Relaxed surfaces of CrNb4Se8 (P63/mmc)

Miller indices refer to the conventional cell with roughly a = 6.9 Å, c = 12.7 Å. A slab's termination, or an adsorbate's site, needn't be the most stable one. Unless it was free, the lattice is the bulk crystal's, which may come from another functional.

A (0001) slab (4 Cr, 16 Nb and 32 Se atoms), relaxed in r2SCAN+rVV10:
52
Lattice="6.9355 0 0 0 12.0173 0 0 0 27.4164" pbc="T T F"
Cr 3.468 6.023 7.536
Se 3.468 1.988 8.84
Se 0 8.025 8.809
Se 0 1.986 8.922
Se 1.678 4.968 8.901
Se 5.258 4.968 8.901
Se 3.468 8.094 8.903
Se 1.742 11.017 8.917
Se 5.193 11.017 8.917
Nb 3.468 6.011 10.528
Nb 0 11.997 10.541
Nb 3.468 0.079 10.573
Nb 1.808 2.938 10.569
Nb 5.128 2.938 10.569
Nb 0 6.127 10.56
Nb 1.623 8.979 10.559
Nb 5.313 8.979 10.559
Se 0 2.002 12.213
Se 1.72 5.003 12.182
Se 5.215 5.003 12.182
Se 3.468 8.027 12.175
Se 1.747 11.004 12.218
Se 5.189 11.004 12.218
Se 3.468 2.001 12.288
Se 0 8.013 12.295
Cr 3.468 6.017 13.692
Cr 0 12.009 13.724
Se 0 4.008 15.128
Se 3.468 10.013 15.121
Se 1.748 1.005 15.234
Se 5.188 1.005 15.234
Se 3.468 4.007 15.204
Se 1.721 7.022 15.199
Se 5.214 7.022 15.199
Se 0 9.999 15.242
Nb 1.66 3.07 16.847
Nb 5.275 3.07 16.847
Nb 0 5.929 16.843
Nb 3.468 6.029 16.875
Nb 1.845 9.047 16.857
Nb 5.091 9.047 16.857
Nb 3.468 11.899 16.856
Nb 0 12.015 16.889
Se 1.79 1.041 18.515
Se 5.145 1.041 18.515
Se 3.468 4.022 18.494
Se 1.725 7.009 18.499
Se 5.21 7.009 18.499
Se 0 9.932 18.513
Se 0 4.021 18.576
Se 3.468 10.001 18.607
Cr 0 12.003 19.88

A (0001) slab (4 Cr, 16 Nb and 32 Se atoms), relaxed in r2SCAN+rVV10 with the first 26 atoms held:
52
Lattice="6.9355 0 0 0 12.0173 0 0 0 25.9851" pbc="T T F"
Nb 3.468 0.103 10.549
Nb 1.827 2.956 10.549
Nb 5.109 2.956 10.549
Nb 3.468 6.004 10.549
Nb 0 6.112 10.549
Nb 1.641 8.964 10.549
Nb 5.294 8.964 10.549
Nb 0 12.013 10.549
Se 0 2.018 12.193
Se 1.716 4.999 12.197
Se 5.219 4.999 12.197
Se 3.468 8.027 12.193
Se 1.751 11.008 12.197
Se 5.184 11.008 12.197
Se 3.468 2.007 12.277
Se 0 8.015 12.277
Cr 0 0 13.708
Cr 3.468 6.009 13.708
Se 0 4.002 15.139
Se 3.468 10.011 15.139
Se 1.751 1.009 15.219
Se 5.184 1.009 15.219
Se 3.468 3.99 15.223
Se 1.716 7.018 15.219
Se 5.219 7.018 15.219
Se 0 9.999 15.223
Cr 0 0.002 7.522
Cr 3.468 6.011 7.522
Se 3.468 2.006 8.803
Se 0 8.015 8.803
Se 0 2.058 8.899
Se 1.686 4.981 8.897
Se 5.25 4.981 8.897
Se 3.468 8.066 8.899
Se 1.782 10.99 8.897
Se 5.154 10.99 8.897
Nb 0 0.006 16.896
Nb 1.645 3.05 16.863
Nb 5.291 3.05 16.863
Nb 0 5.911 16.861
Nb 3.468 6.014 16.896
Nb 1.823 9.059 16.863
Nb 5.112 9.059 16.863
Nb 3.468 11.92 16.861
Se 1.749 1.008 18.506
Se 5.186 1.008 18.506
Se 3.468 3.99 18.501
Se 1.719 7.017 18.506
Se 5.217 7.017 18.506
Se 0 9.999 18.501
Se 0 4.004 18.595
Se 3.468 10.013 18.595
